Relaxed point defects in Zr5C4 (R-3m)

Each is one defect in a periodic cell, named by the atoms that it adds and removes. Nearby atoms may have rearranged, and its site needn't be the most stable one. Unless it was free, the lattice is the bulk crystal's, which may come from another functional.

Au in place of one Zr atom (AuC36Zr44, net moment 1.3 μB), relaxed in r2SCAN:
81
Lattice="-5.0222 -8.6987 0 10.0444 0 0 0 3.8661 13.4991" pbc="T T T"
Zr -3.345 -5.799 0.005
Zr 0 -5.801 0.015
Zr 3.345 -5.799 0.005
Zr -1.674 -2.898 0.011
Zr 1.674 -2.898 0.011
Zr 5.022 -2.903 0.012
Zr 0 -0.004 0.008
Zr 3.344 0.004 0.014
Zr 6.701 0.004 0.014
C -3.348 -7.733 1.372
C 0 -7.731 1.365
C 3.348 -7.733 1.372
C -1.671 -4.833 1.367
C 1.671 -4.833 1.367
C 5.022 -4.833 1.366
C 0 -1.933 1.371
C 3.347 -1.932 1.364
C 6.697 -1.932 1.364
Zr 3.341 -3.872 2.646
Zr 6.704 -3.872 2.646
Zr 5.022 -0.958 2.645
Zr -1.679 -6.766 2.665
Zr 1.679 -6.766 2.665
Zr 5.022 -6.768 2.66
Zr 0 -3.863 2.66
Zr 1.671 -0.964 2.661
Zr 8.374 -0.964 2.661
C -3.349 -5.805 4.141
C 3.349 -5.805 4.141
C -1.67 -2.895 4.14
C 1.67 -2.895 4.14
C 5.022 -2.9 4.102
C 0 0.001 4.146
C 3.342 0.003 4.143
C 6.702 0.003 4.143
C 0 -5.8 4.15
Zr -1.678 -4.827 5.301
Zr 1.678 -4.827 5.301
Zr 5.022 -4.813 5.269
Zr 0 -1.916 5.327
Zr 3.364 -1.944 5.269
Zr 6.68 -1.944 5.269
Zr 1.656 0.957 5.327
Zr 5.022 0.961 5.299
Zr 8.389 0.957 5.327
Au 0 0.001 7.919
Zr -3.369 -5.838 8.221
Zr 0 -5.8 8.222
Zr 3.369 -5.838 8.221
Zr -1.652 -2.863 8.221
Zr 1.652 -2.863 8.221
Zr 5.022 -2.9 8.202
Zr 3.305 0.001 8.222
Zr 6.739 0.001 8.222
C -1.676 -4.832 9.338
C 1.676 -4.832 9.338
C 5.022 0.963 9.339
C 5.022 -4.846 9.357
C 0 -2.009 9.392
C 3.337 -1.926 9.356
C 6.708 -1.926 9.356
C 1.74 1.004 9.393
C 8.304 1.004 9.393
Zr -1.653 -0.955 10.839
Zr 1.653 -0.955 10.839
Zr 0 1.91 10.838
Zr -3.348 -3.867 10.86
Zr 0 -3.859 10.865
Zr 3.348 -3.867 10.86
Zr 5.022 -0.966 10.86
Zr 3.342 1.929 10.864
Zr 6.703 1.929 10.864
C -1.678 -2.902 12.126
C 1.678 -2.902 12.126
C 5.022 -2.9 12.123
C 0 0 12.097
C 3.351 -0.003 12.126
C 6.694 -0.003 12.126
C 1.673 2.903 12.127
C 5.022 2.9 12.119
C 8.371 2.903 12.127

Au in place of one C atom (AuC35Zr45, net moment 2.6 μB), relaxed in r2SCAN:
81
Lattice="-5.0222 -8.6987 0 10.0444 0 0 0 3.8661 13.4991" pbc="T T T"
C 0.003 -7.725 1.35
C 1.673 -4.833 1.349
C 3.34 -1.925 1.35
C 6.71 -1.925 1.349
C -3.346 -7.732 1.375
C 3.353 -7.732 1.374
C -1.666 -4.834 1.35
C 5.026 -4.844 1.351
C 0.003 -1.928 1.373
Zr -1.665 -6.761 2.616
Zr 1.673 -6.761 2.616
Zr 5.025 -6.696 2.6
Zr 0.003 -3.869 2.615
Zr 3.355 -3.862 2.636
Zr 6.695 -3.862 2.638
Zr 1.735 -1 2.6
Zr 5.026 -0.97 2.638
Zr 8.314 -1 2.6
C -3.339 -5.77 4.093
C 0.004 -5.797 4.148
C 3.345 -5.77 4.086
C -1.691 -2.918 4.087
C 1.698 -2.916 4.086
C 5.025 -2.898 4.139
C 3.378 -0.007 4.092
C 6.672 -0.006 4.087
Au 0 0.001 4.687
Zr 5.02 -4.871 5.275
Zr -1.704 -4.807 5.26
Zr 1.716 -4.808 5.259
Zr 3.314 -1.916 5.274
Zr 6.734 -1.911 5.277
Zr 5.029 0.928 5.261
Zr 0.002 -2.381 5.484
Zr 2.064 1.191 5.481
Zr 7.983 1.192 5.486
Zr 0.004 0 8.116
Zr -3.34 -5.785 8.239
Zr 0.004 -5.796 8.194
Zr 3.348 -5.781 8.234
Zr -1.683 -2.91 8.229
Zr 1.69 -2.909 8.229
Zr 5.026 -2.897 8.21
Zr 3.365 -0.001 8.236
Zr 6.682 -0.003 8.231
C 8.384 0.963 9.349
C -1.665 -4.837 9.371
C 1.671 -4.836 9.37
C 5.027 -4.823 9.375
C 0.003 -1.919 9.357
C 3.36 -1.935 9.374
C 6.691 -1.937 9.374
C 1.667 0.964 9.357
C 5.024 0.977 9.37
Zr 0.003 -3.86 10.839
Zr -1.66 -0.962 10.826
Zr 1.665 -0.962 10.827
Zr 0.003 1.926 10.839
Zr 3.351 1.935 10.846
Zr 6.7 1.935 10.844
Zr -3.348 -3.863 10.858
Zr 3.354 -3.863 10.858
Zr 5.025 -0.967 10.853
C -1.674 -2.899 12.123
C 1.681 -2.899 12.123
C 5.025 -2.898 12.129
C 0.003 0.007 12.118
C 3.352 0.002 12.126
C 6.699 0.003 12.125
C 1.676 2.901 12.125
C 5.026 2.9 12.124
C 8.374 2.901 12.124
Zr -1.664 -4.827 13.474
Zr 1.671 -4.827 13.473
Zr -3.336 -1.925 13.474
Zr 0.003 -1.93 13.478
Zr 3.342 -1.926 13.473
Zr -1.671 0.96 13.47
Zr 1.677 0.96 13.47
Zr 5.026 0.968 13.479
Zr 0.003 3.864 13.495
